Relaxed surfaces of Cu2HgSiTe3S (Cm)

Miller indices refer to the conventional cell with roughly a = 8.5 Å, b = 8.6 Å, c = 7.1 Å, beta = 125.7°. A slab's termination, or an adsorbate's site, needn't be the most stable one. Unless it was free, the lattice is the bulk crystal's, which may come from another functional.

A (001) slab (6 Cu, 3 Hg, 3 S, 3 Si and 9 Te atoms), relaxed in r2SCAN+rVV10 with the first 14 atoms held:
24
Lattice="5.9669 0 0 -0.0384 5.9668 0 0 0 31.2737" pbc="T T F"
S 3.114 3.134 11.538
Te 5.768 5.806 11.727
Cu 4.399 1.745 12.801
Cu 1.717 4.41 12.801
Te 2.913 0.217 14.239
Te 0.198 2.915 14.239
Hg 4.499 4.528 15.765
Si 1.425 1.435 15.892
S 0.22 0.221 17.21
Te 2.874 2.893 17.398
Cu 4.79 1.497 18.472
Cu 1.466 4.799 18.472
Te 3.271 0.002 19.91
Te -0.019 3.271 19.91
Cu 1.393 4.375 8.443
Te 5.483 2.897 8.498
Te 3.23 5.91 8.537
Hg 1.449 1.489 10.03
Si 4.326 4.355 10.227
Hg 1.437 1.444 21.474
Si 4.418 4.442 21.568
S 3.338 3.104 22.805
Cu 1.669 4.414 23.025
Te 5.734 5.904 23.224

A (010) slab (6 Cu, 3 Hg, 3 S, 3 Si and 9 Te atoms), relaxed in r2SCAN+rVV10:
24
Lattice="7.0019 0 0 -2.0688 6.8128 0 0 0 26.553" pbc="T T F"
Te 2.49 0.692 6.888
Cu 0.461 0.412 8.196
Te 1.969 4.229 8.825
Si 1.586 6.775 8.916
S 5.641 0.792 9.251
Hg -0.495 3.41 9.505
Te 2.302 0.755 10.925
Cu 4.825 6.756 10.932
Cu 2.259 3.331 11.265
Te 4.705 4.233 11.378
Te 6.22 0.878 13.277
Si -0.787 3.418 13.277
S 1.302 3.971 13.277
Hg 1.464 6.79 13.277
Te 4.705 4.233 15.175
Cu 2.259 3.331 15.288
Te 2.302 0.755 15.628
Cu 4.825 6.756 15.621
Hg -0.495 3.41 17.048
S 5.641 0.792 17.302
Si 1.586 6.775 17.637
Te 1.969 4.229 17.728
Cu 0.461 0.412 18.357
Te 2.49 0.692 19.665

A (001) slab (6 Cu, 3 Hg, 3 S, 3 Si and 9 Te atoms), relaxed in r2SCAN+rVV10 with the first 10 atoms held:
24
Lattice="5.9669 0 0 -0.0384 5.9668 0 0 0 31.1465" pbc="T T F"
Hg 1.465 1.475 12.674
Si 4.32 4.348 12.801
S 3.114 3.134 14.119
Te 5.768 5.806 14.307
Cu 4.399 1.745 15.382
Cu 1.717 4.41 15.382
Te 2.913 0.217 16.819
Te 0.198 2.915 16.819
Hg 4.499 4.528 18.345
Si 1.425 1.435 18.472
Si 1.236 1.244 7.366
Te 2.885 2.903 8.383
S 0.107 0.107 8.719
Cu 4.537 1.447 9.707
Cu 1.417 4.546 9.707
Te 5.809 3.117 11.151
Te 3.08 5.828 11.151
S 0.218 0.22 19.78
Te 2.881 2.9 19.962
Cu 4.755 1.469 21.153
Cu 1.438 4.765 21.153
Te 5.693 3.437 22.586
Te 3.4 5.715 22.586
Hg 1.544 1.554 23.02

A (111) slab (8 Cu, 4 Hg, 4 S, 4 Si and 12 Te atoms), relaxed in r2SCAN+rVV10 with the first 13 atoms held:
32
Lattice="5.9669 0 0 -2.8559 10.5363 0 0 0 26.7" pbc="T T F"
Si -1.57 8.055 10.938
S 3.191 9.787 11.396
Cu 1.365 1.101 11.712
Te -0.121 3.163 12.101
Hg 1.504 5.379 12.496
Te -0.122 7.637 12.992
Cu 1.794 9.392 13.147
Te 3.131 0.889 13.553
Si 4.358 3.026 14.15
S 3.153 4.758 14.607
Cu -1.53 6.609 14.924
Te 2.952 8.67 15.313
Hg 1.465 0.351 15.708
Te -0.117 0.802 7.114
S 0.025 4.53 7.993
Si 0.685 2.623 8.507
Te -0.32 8.278 8.761
Cu 1.022 6.171 9.088
Hg 1.617 10.159 9.173
Te 2.759 2.173 9.774
Cu 4.842 3.892 9.844
Te 3.178 5.901 10.326
Te -0.062 2.699 16.156
Cu 2.001 4.372 16.559
Te 0.251 6.399 16.795
Si 1.441 8.593 17.356
Cu 3.978 2.047 17.625
S 0.394 10.459 17.719
Hg 4.012 5.849 18.427
Cu -1.368 9.583 18.538
Te 2.604 3.61 18.934
Te 2.787 8.274 19.469

A (110) slab (12 Cu, 6 Hg, 6 S, 6 Si and 18 Te atoms), relaxed in r2SCAN+rVV10 with the first 22 atoms held:
48
Lattice="7.0019 0 0 -2.0688 10.8665 0 0 0 30.1827" pbc="T T F"
Te -0.682 3.86 11.729
Te 1.785 9.293 11.729
Hg 3.645 3.289 12.438
Hg -0.89 8.722 12.438
Te 6.927 0.209 13.213
Te 2.392 5.642 13.213
Cu -0.022 5.107 13.916
Cu 2.444 10.54 13.916
S 3.443 1.57 14.574
S -1.092 7.003 14.574
Si 1.373 1.186 15.051
Si 3.839 6.619 15.051
Te -0.075 3.191 15.612
Te 2.392 8.624 15.612
Cu 4.513 2.619 16.286
Cu -0.022 8.052 16.286
Te 3.854 5.022 17.036
Te -0.682 10.455 17.036
Hg 1.179 4.451 17.745
Hg 3.645 9.884 17.745
Te 4.461 1.371 18.52
Te -0.075 6.804 18.52
Te 0.587 9.867 7.647
Te 4.982 4.773 7.733
Hg 5.671 2.308 8.277
Cu -1.523 9.555 8.966
Cu 2.824 4.282 9.064
S 1.368 5.965 9.198
S 5.934 0.198 9.372
Si 1.647 10.736 9.652
Si -0.615 5.516 9.779
Te 2.445 2.045 10.219
Te 4.862 7.489 10.275
Cu 0.037 1.481 10.976
Cu 2.435 6.889 10.969
Cu 2.111 0.675 19.314
Cu 4.547 6.187 19.313
S 1.035 2.653 19.753
S 3.387 8.126 19.801
Si 5.937 2.539 20.296
Si 1.381 7.563 20.449
Cu 2.154 4.159 20.916
Te -0.268 9.531 20.965
Cu 4.146 9.723 21.106
Te 4.632 4.478 21.197
Hg 3.655 0.268 21.917
Te 6.134 1.023 22.399
Te 1.344 6.09 22.362
